Relaxed structures: Fm-3m NaH(100) on P-421m BaS3(001)

4 cells of NaH(100) on 1 of BaS3(001), with [01-1] along [100]; the film is strained by +2.1% and +2.1% in the plane and −0.5% along its normal. The learned potential PET-MAD placed the film on the substrate, for up to three pairs of terminations. DFT then relaxed up to 6 Å on each side of the interface, with the rest of the substrate held and the rest of the film rigid, and the same atoms of each slab alone.

The interface (10 Ba, 32 H, 32 Na and 30 S atoms), relaxed in r2SCAN+rVV10:
104
Lattice="6.8689 0 0 0 6.8689 0 0 0 53.76" pbc="T T F"
S 5.651 2.229 6.975
S 1.2 4.654 6.988
S 6.857 3.437 8.152
Ba 6.864 0.014 8.842
Ba 3.431 3.442 8.84
S 3.437 0.001 9.711
S 2.197 1.24 10.814
S 4.675 5.627 10.81
S 5.623 2.189 11.076
S 1.236 4.675 11.072
S 6.867 3.432 12.191
Ba 0 0 13.051
Ba 3.434 3.434 13.051
S 3.434 0 13.915
S 2.204 1.231 15.038
S 4.665 5.638 15.038
S 5.638 2.204 15.228
S 1.231 4.665 15.228
S 0 3.434 16.351
Ba 0 0 17.215
Ba 3.434 3.434 17.215
S 3.434 0 18.079
S 2.204 1.231 19.201
S 4.665 5.638 19.201
S 5.638 2.204 19.392
S 1.231 4.665 19.392
S 0 3.434 20.515
Ba 0 0 21.379
Ba 3.434 3.434 21.379
S 3.435 6.864 22.217
S 2.191 1.23 23.336
S 4.671 5.62 23.334
S 5.625 2.186 23.627
S 1.238 4.669 23.621
S 6.868 3.428 24.727
Ba 3.406 3.413 25.601
Ba 6.853 6.836 25.601
S 3.474 0.024 26.189
S 2.202 1.146 27.411
S 4.592 5.62 27.414
H 0.916 4.3 29.984
Na 2.648 6.035 30.077
H 0.821 0.882 30.234
Na 2.635 2.526 30.194
H 4.368 4.209 30.226
Na 6.009 6.021 30.195
H 4.336 0.855 30.284
Na 6.034 2.55 30.272
Na 0.891 0.831 32.576
Na 4.314 0.83 32.586
H 2.591 2.566 32.574
H 6.055 2.572 32.596
Na 0.902 4.287 32.559
Na 4.315 4.276 32.575
H 2.596 5.98 32.555
H 6.049 5.975 32.575
H 0.887 0.837 34.947
H 4.322 0.837 34.947
Na 2.604 2.555 34.947
Na 6.039 2.555 34.947
H 0.887 4.272 34.947
H 4.322 4.272 34.947
Na 2.604 5.989 34.947
Na 6.039 5.989 34.947
Na 0.887 0.837 37.313
Na 4.322 0.837 37.313
H 2.604 2.555 37.313
H 6.039 2.555 37.313
Na 0.887 4.272 37.313
Na 4.322 4.272 37.313
H 2.604 5.989 37.313
H 6.039 5.989 37.313
H 0.887 0.837 39.68
H 4.322 0.837 39.68
Na 2.604 2.555 39.68
Na 6.039 2.555 39.68
H 0.887 4.272 39.68
H 4.322 4.272 39.68
Na 2.604 5.989 39.68
Na 6.039 5.989 39.68
Na 0.887 0.837 42.047
Na 4.322 0.837 42.047
H 2.604 2.555 42.047
H 6.039 2.555 42.047
Na 0.887 4.272 42.047
Na 4.322 4.272 42.047
H 2.604 5.989 42.047
H 6.039 5.989 42.047
H 0.888 0.844 44.403
H 4.322 0.844 44.403
Na 2.615 2.562 44.407
Na 6.049 2.562 44.407
H 0.888 4.278 44.403
H 4.322 4.278 44.403
Na 2.615 5.996 44.407
Na 6.049 5.996 44.407
Na 0.89 0.838 46.761
Na 4.324 0.838 46.761
H 2.602 2.559 46.784
H 6.037 2.559 46.784
Na 0.89 4.272 46.761
Na 4.324 4.272 46.761
H 2.602 5.994 46.784
H 6.037 5.994 46.784

The strained slab of Fm-3m NaH(100) alone (32 H and 32 Na atoms), relaxed in r2SCAN+rVV10:
64
Lattice="6.8689 0 0 0 6.8689 0 0 0 30.24" pbc="T T F"
H 0.881 0.828 6.836
H 4.318 0.827 6.838
H 0.877 4.261 6.838
H 4.314 4.26 6.838
Na 2.606 2.545 6.858
Na 6.044 2.533 6.852
Na 2.597 5.984 6.854
Na 6.036 5.969 6.859
Na 0.881 0.816 9.217
Na 4.322 0.821 9.217
H 2.6 2.541 9.217
H 6.032 2.544 9.225
Na 4.308 4.248 9.212
Na 0.875 4.251 9.219
H 2.593 5.976 9.218
H 6.033 5.98 9.216
H 0.877 0.821 11.567
H 4.312 0.821 11.567
Na 2.595 2.538 11.567
Na 6.029 2.538 11.567
H 0.877 4.255 11.567
H 4.312 4.255 11.567
Na 2.595 5.973 11.567
Na 6.029 5.973 11.567
Na 0.877 0.821 13.934
Na 4.312 0.821 13.934
H 2.595 2.538 13.934
H 6.029 2.538 13.934
Na 0.877 4.255 13.934
Na 4.312 4.255 13.934
H 2.595 5.973 13.934
H 6.029 5.973 13.934
H 0.877 0.821 16.3
H 4.312 0.821 16.3
Na 2.595 2.538 16.3
Na 6.029 2.538 16.3
H 0.877 4.255 16.3
H 4.312 4.255 16.3
Na 2.595 5.973 16.3
Na 6.029 5.973 16.3
Na 0.877 0.821 18.667
Na 4.312 0.821 18.667
H 2.595 2.538 18.667
H 6.029 2.538 18.667
Na 0.877 4.255 18.667
Na 4.312 4.255 18.667
H 2.595 5.973 18.667
H 6.029 5.973 18.667
H 0.878 0.827 21.023
H 4.313 0.827 21.023
Na 2.605 2.545 21.028
Na 6.04 2.545 21.028
H 0.878 4.261 21.023
H 4.313 4.261 21.023
Na 2.605 5.979 21.028
Na 6.04 5.979 21.028
Na 0.88 0.821 23.381
Na 4.314 0.821 23.381
H 2.593 2.543 23.404
H 6.027 2.543 23.404
Na 0.88 4.256 23.381
Na 4.314 4.256 23.381
H 2.593 5.977 23.404
H 6.027 5.977 23.404
